Relaxed structures from a DFT study of a Si dangling bond (backed by two Si and one O) near the interface of HfSiO4 on Si(001)

They can include metastable forms and reference structures, such as a clean host or a free molecule. Learned potentials proposed many of the starting structures, and made any amorphous part.

A reaction's end (H5Hf19O88Si123, charge +1), relaxed in HSE06:
235
Lattice="10.8885 0 0 0 10.8885 0 -1.2979 0.0441 32.6726" pbc="T T T"
O 1.239 3.966 0.102
O 3.649 6.847 0.129
O 9.268 1.455 0.194
Si 5.518 9.925 0.334
Si 4.855 5.772 0.435
Si 0.297 5.262 0.466
Si 7.501 8.614 0.629
Si 10.37 0.363 0.717
Si 8.208 2.604 0.652
Si 2.558 7.926 0.721
Si 2.308 2.906 0.769
H 5.923 0.651 0.874
Si 9.402 4.252 1.769
Si 6.476 6.867 1.809
Si 3.857 4.187 1.925
Si 3.814 9.514 1.909
Si 9.2 9.605 1.916
Si 6.671 1.494 2.026
Si 1.063 1.439 2.058
Si 1.122 6.756 2.078
Si 7.925 5.522 3.119
Si 10.574 8.198 3.243
Si 2.483 0.043 3.26
Si 5.168 2.79 3.266
Si 10.613 2.871 3.312
Si 5.152 8.154 3.299
Si 7.898 0.016 3.366
Si 2.519 5.459 3.406
Si 3.818 1.406 4.63
Si 9.265 1.463 4.644
Si 6.604 4.152 4.562
Si 9.216 6.848 4.598
Si 1.102 9.55 4.587
Si 1.103 4.127 4.711
Si 3.84 6.847 4.72
Si 6.498 9.541 4.663
Si 10.644 0.056 5.946
Si 5.16 0.044 5.998
Si 2.455 2.738 6.018
Si 7.901 2.795 5.989
Si 5.235 5.472 5.986
Si 10.595 5.511 5.983
Si 2.442 8.221 6.003
Si 7.882 8.189 5.995
Si 6.537 1.416 7.325
Si 3.842 4.118 7.324
Si 1.072 6.859 7.336
Si 9.271 9.578 7.298
Si 1.092 1.38 7.368
Si 9.261 4.141 7.361
Si 6.549 6.832 7.384
Si 3.798 9.58 7.369
Si 2.445 0.036 8.74
Si 7.901 0.037 8.655
Si -0.272 2.761 8.707
Si 5.188 2.768 8.686
Si 2.458 5.488 8.653
Si 7.907 5.478 8.742
Si -0.276 8.224 8.679
Si 5.164 8.203 8.714
Si 3.84 1.419 10.045
Si 9.227 1.39 10.04
Si 1.122 4.133 10.031
Si 6.558 9.571 10.044
Si 6.524 4.11 10.081
Si 3.783 6.835 10.055
Si 9.27 6.872 10.057
Si 1.074 9.544 10.072
Si -0.309 0.021 11.384
Si 5.198 0.055 11.388
Si 7.859 2.714 11.427
Si 2.506 2.798 11.39
Si -0.239 5.505 11.373
Si 5.15 5.486 11.412
Si 2.43 8.181 11.438
Si 7.899 8.207 11.425
Si 1.114 1.394 12.627
Si 9.258 4.132 12.657
Si 3.844 9.573 12.715
Si 6.497 1.369 12.85
Si 3.841 4.136 12.829
Si 1.079 6.817 12.825
Si 6.504 6.847 12.761
Si 9.239 9.573 12.802
Si -0.223 2.77 13.918
Si 2.453 0.055 13.994
Si 7.859 5.413 14.031
Si 5.179 8.259 14.132
Si 5.16 2.759 14.237
Si 2.477 5.487 14.199
Si -0.315 8.184 14.156
Si 7.852 10.873 14.207
Si 9.321 1.461 15.278
Si 1.061 4.048 15.406
Si 9.09 6.834 15.416
Si 1.161 9.574 15.38
Si 3.674 1.392 15.496
Si 3.868 6.885 15.532
Si 6.614 4.087 15.562
Si 6.525 9.502 15.678
Si -0.123 0.202 16.576
Si -0.498 5.312 16.562
Si 5.633 5.888 16.694
Si 8.363 2.976 16.78
Si 2.742 8.535 16.805
Si 4.897 10.796 16.815
Si 2.012 2.45 16.87
Si 7.328 7.553 16.872
O 9.365 4.211 17.219
O 0.906 1.274 17.333
O 3.847 9.648 17.506
H 9.992 10.341 17.595
O 0.311 6.195 17.65
O 5.348 0.819 18.103
O 8.206 2.057 18.085
H 5.249 5.528 18.08
O 2.079 8.21 18.262
O 2.36 2.981 18.353
O 7.635 7.542 18.481
Hf 0.579 7.171 19.29
O 3.144 0.647 19.612
Si 4.774 1.001 19.599
O -0.34 0.45 19.821
O 9.907 8.56 19.761
Hf 8.818 1.727 19.945
Hf 3.188 9.418 19.871
Hf 1.513 2.108 19.97
O 9.809 5.886 19.996
O -0.13 3.255 20.139
O 4.138 7.735 20.084
O 5.078 2.449 20.218
O 4.329 5.05 20.238
O 7.486 0.396 20.297
O 1.938 6.25 20.294
Hf 8.24 7.292 20.347
O 1.259 9.223 20.307
O 8.317 3.643 20.438
Si -0.239 9.845 20.488
O 5.186 10.535 20.46
Si 9.707 4.39 20.707
Si 3.501 6.368 20.716
Si 4.233 3.624 20.991
O 2.695 3.177 21.078
O 7.588 8.986 21.257
Si 6.608 10.357 21.426
O 7.046 6.227 21.648
O 1.369 0.954 21.871
O 3.148 9.759 22.038
O 9.307 1.655 22.102
O -0.626 9.904 22.05
O 9.947 4.729 22.281
O 3.592 6.569 22.296
O 9.281 7.357 22.34
O 4.892 3.878 22.484
O 5.725 9.231 22.584
Si 2.643 0.292 22.694
O 6.898 0.55 22.65
O 3.808 1.345 22.915
Si 7.994 1.656 23.115
Si 9.647 6.029 23.207
Hf 7.334 7.996 23.176
Hf -0.207 0.401 23.29
Hf 6.545 5.038 23.3
Hf 4.117 8.185 23.295
O 7.299 3.088 23.365
O 5.723 6.951 23.87
O 8.238 5.888 24.039
O 2.073 7.975 24.03
O 1.819 10.893 24.075
Hf 4.564 2.671 24.175
O 0.032 6.167 24.167
O 8.883 0.984 24.343
O 7.83 9.114 24.661
Si 1.319 6.803 24.881
O -0.255 10.032 24.947
O 5.636 1.291 25.029
O 3.962 9.222 25.126
O 5.615 4.368 25.159
O 2.414 5.658 25.242
O 3.008 3.113 25.311
Hf 1.692 9.429 25.678
Hf 8.833 10.31 25.783
Si 2.514 4.365 26.205
O 0.914 7.681 26.177
Si 5.879 1.076 26.583
Si 4.517 9.245 26.64
O 7.416 0.658 26.915
O 1.061 4.227 26.934
O 9.811 1.152 26.959
O 5.619 8.126 27.026
O 5.036 10.698 27.087
Hf 5.7 4.395 27.181
O 1.19 10.599 27.229
O 5.612 2.467 27.325
O 8.955 9.181 27.414
O 3.574 4.569 27.452
O 3.142 9.053 27.466
O 7.612 4.688 27.729
Si 0.184 0.741 27.821
O 1.102 1.977 28.414
O 5.18 6.095 28.616
Si 5.766 7.611 28.58
Hf 8.38 1.08 28.67
Hf 0.583 4.06 28.772
O 9.551 3.191 28.881
Si 8.431 8.888 28.901
Si 8.629 4.577 28.973
O 7.339 7.679 28.978
O 3.48 0.78 29.095
O -0.939 5.588 29.053
O -0.622 0.277 29.186
O 4.84 8.503 29.537
Hf 3.263 9.683 29.519
O 7.804 10.26 29.472
Si 2.267 1.656 29.602
O 5.235 3.775 29.597
O 1.6 5.683 29.636
Hf 3.67 5 29.691
O 7.181 2.059 29.822
O -1.149 8.49 29.842
O 1.518 8.738 29.837
O 2.389 3.27 29.895
O 7.717 4.544 30.324
Hf 0.146 6.999 30.343
Si 6.554 3.388 30.445
O 1.518 0.662 30.649
Hf 0.15 10.082 30.744
O 3.723 10.034 31.51
O 3.96 5.377 31.591
O -0.935 6.111 31.732
H 6.645 8.262 31.94
O 6.149 3.204 32.001
O 0.451 8.416 32.042
O -1.065 10.757 32.081
H 1.717 2.25 32.352

A reaction's end (H5Hf19O88Si123, charge +1), relaxed in HSE06:
235
Lattice="10.8885 0 0 0 10.8885 0 -1.2979 0.0441 32.6726" pbc="T T T"
O 3.588 6.806 0.11
O 9.221 1.412 0.162
O 1.156 3.923 0.213
Si 4.843 5.793 0.402
Si 0.192 5.268 0.483
Si 5.617 10.221 0.458
Si 8.083 2.491 0.631
Si 7.411 8.623 0.636
Si 10.254 0.27 0.682
Si 2.545 7.925 0.726
Si 2.095 3.002 1.132
Si 9.299 4.171 1.74
Si 6.482 1.206 1.775
Si 6.447 6.848 1.812
Si 3.921 4.15 1.905
Si 3.846 9.502 1.872
Si 9.142 9.528 1.931
Si 0.981 1.26 2.07
Si 1.092 6.74 2.069
Si 7.876 5.468 3.112
Si 5.201 2.641 3.173
Si 7.836 0.008 3.307
Si 10.573 2.842 3.284
Si 5.122 8.125 3.293
Si 10.546 8.159 3.253
Si 2.487 10.835 3.27
Si 2.485 5.41 3.38
Si 6.559 4.062 4.514
Si 3.8 1.368 4.598
Si 9.229 1.393 4.608
Si 9.181 6.797 4.584
Si 1.074 9.496 4.598
Si 6.487 9.509 4.64
Si 1.078 4.078 4.692
Si 3.826 6.797 4.702
Si 10.615 0.013 5.934
Si 2.438 2.691 5.995
Si 7.885 2.751 5.957
Si 5.215 5.402 5.954
Si 10.569 5.468 5.966
Si 7.856 8.15 5.979
Si 2.42 8.162 5.995
Si 5.138 10.889 5.974
Si 1.07 1.339 7.348
Si 6.519 1.371 7.301
Si 3.817 4.075 7.308
Si 9.237 4.095 7.342
Si 1.047 6.811 7.328
Si 3.782 9.536 7.349
Si 9.245 9.534 7.287
Si 6.524 6.78 7.354
Si 2.439 5.447 8.644
Si 7.88 10.887 8.642
Si -0.29 2.722 8.69
Si 5.172 2.729 8.666
Si 7.887 5.44 8.722
Si -0.296 8.186 8.668
Si 5.148 8.159 8.693
Si 2.427 10.885 8.72
Si 3.822 1.382 10.028
Si 9.209 1.355 10.025
Si 1.102 4.095 10.02
Si 3.765 6.801 10.041
Si 9.249 6.835 10.043
Si 6.538 9.532 10.029
Si 6.505 4.075 10.064
Si 1.056 9.51 10.058
Si 5.182 0.021 11.374
Si 7.844 2.685 11.413
Si 2.492 2.766 11.378
Si -0.255 5.473 11.361
Si 5.136 5.457 11.399
Si 2.416 8.152 11.425
Si 7.883 8.176 11.414
Si -0.324 10.88 11.372
Si 1.098 1.368 12.62
Si 9.241 4.104 12.648
Si 3.827 9.545 12.706
Si 6.481 1.341 12.836
Si 3.826 4.111 12.818
Si 1.064 6.79 12.812
Si 6.489 6.82 12.754
Si 9.224 9.546 12.791
Si -0.237 2.748 13.913
Si 2.442 0.034 13.986
Si 7.851 5.392 14.026
Si -0.326 8.161 14.145
Si 5.166 8.237 14.126
Si 5.151 2.738 14.225
Si 2.467 5.467 14.19
Si 7.839 10.851 14.197
Si 9.304 1.441 15.273
Si 1.047 4.034 15.397
Si 9.081 6.817 15.413
Si 1.148 9.553 15.37
Si 3.665 1.377 15.486
Si 3.855 6.869 15.532
Si 6.603 4.07 15.556
Si 6.511 9.485 15.672
Si -0.135 0.182 16.566
Si -0.502 5.302 16.565
Si 5.624 5.872 16.69
Si 8.354 2.964 16.777
Si 2.732 8.529 16.803
Si 4.889 10.789 16.812
Si 2 2.436 16.857
Si 7.32 7.54 16.872
O 9.359 4.198 17.212
O 0.898 1.258 17.31
O 3.835 9.646 17.501
H 9.988 10.326 17.595
O 0.304 6.179 17.662
O 5.345 0.813 18.1
O 8.199 2.059 18.091
H 5.242 5.507 18.075
O 2.343 2.973 18.34
O 2.062 8.215 18.259
O 7.634 7.542 18.48
Hf 0.579 7.175 19.292
O 3.148 0.66 19.613
Si 4.779 1.013 19.596
O -0.335 0.467 19.823
O 9.909 8.574 19.764
Hf 8.823 1.745 19.95
Hf 3.187 9.434 19.877
Hf 1.517 2.124 19.977
O 9.806 5.902 20.007
O -0.125 3.274 20.15
O 4.147 7.752 20.051
O 5.081 2.467 20.207
O 4.335 5.073 20.245
O 7.492 0.417 20.309
O 1.946 6.276 20.309
Hf 8.239 7.312 20.35
O 1.262 9.238 20.314
O 8.321 3.659 20.451
Si -0.236 9.86 20.49
O 5.192 10.557 20.471
Si 9.711 4.407 20.721
Si 3.515 6.4 20.714
Si 4.243 3.642 20.991
O 2.705 3.195 21.075
O 7.583 9.005 21.263
Si 6.612 10.381 21.438
O 7.046 6.253 21.657
O 1.379 0.972 21.872
O 3.161 9.778 22.043
O 9.316 1.677 22.109
O -0.623 9.925 22.052
O 9.957 4.753 22.293
O 3.625 6.628 22.291
O 9.284 7.38 22.342
O 4.902 3.895 22.484
O 5.731 9.261 22.608
Si 2.655 0.312 22.695
O 6.907 0.574 22.662
O 3.819 1.366 22.921
Si 8.005 1.681 23.123
Si 9.656 6.057 23.214
Hf 7.343 8.021 23.186
Hf -0.196 0.42 23.293
Hf 6.55 5.063 23.305
Hf 4.131 8.218 23.335
O 7.301 3.108 23.377
O 5.734 6.98 23.893
O 8.245 5.912 24.044
O 2.088 8.012 24.036
O 1.829 10.914 24.073
Hf 4.587 2.686 24.181
O 0.039 6.214 24.174
O 8.897 1.016 24.352
O 7.851 9.14 24.667
Si 1.33 6.845 24.888
O -0.246 10.057 24.95
O 5.641 1.299 25.051
O 5.624 4.401 25.155
O 2.423 5.692 25.231
O 3.954 9.26 25.194
O 3.031 3.147 25.311
Hf 1.714 9.473 25.694
Hf 8.846 10.342 25.787
Si 2.526 4.401 26.196
O 0.944 7.719 26.193
Si 5.888 1.116 26.61
Si 4.509 9.311 26.715
O 7.423 0.679 26.938
O 1.073 4.26 26.922
O -1.066 1.198 26.982
O 5.656 8.226 27.075
Hf 5.713 4.448 27.177
O 1.254 10.74 27.155
O 5.009 10.78 27.159
O 5.632 2.524 27.32
O 3.583 4.626 27.444
O 9 9.214 27.413
O 3.162 9.106 27.572
O 7.621 4.742 27.728
Si 0.222 0.806 27.82
O 1.08 2.049 28.484
O 5.202 6.159 28.604
Si 5.823 7.665 28.609
Hf 8.415 1.106 28.679
Hf 0.578 4.139 28.762
O 9.555 3.242 28.889
Si 8.49 8.917 28.902
Si 8.626 4.622 28.982
O 7.407 7.698 28.978
O -0.947 5.639 29.069
O -0.558 0.274 29.177
O 3.376 0.86 29.232
O 7.855 10.283 29.48
O 5.224 3.829 29.576
O 1.604 5.79 29.61
O 4.945 8.542 29.622
Si 2.188 1.767 29.738
Hf 3.672 5.078 29.656
Hf 3.398 9.767 29.651
O 7.173 2.095 29.778
O -1.08 8.527 29.831
O 2.344 3.398 29.924
O 1.623 8.922 29.947
O 7.702 4.573 30.325
Si 6.539 3.413 30.422
Hf 0.143 7.036 30.396
Hf 0.204 10.175 30.786
O 1.38 0.941 30.88
O 3.971 5.415 31.568
O 3.815 10.256 31.595
O -0.937 6.062 31.729
O 6.126 3.197 31.966
H 6.57 8.266 31.952
H 3.73 2.554 32.073
O 0.422 8.417 32.053
O -1.145 10.683 32.07
H 3.331 1.93 32.17
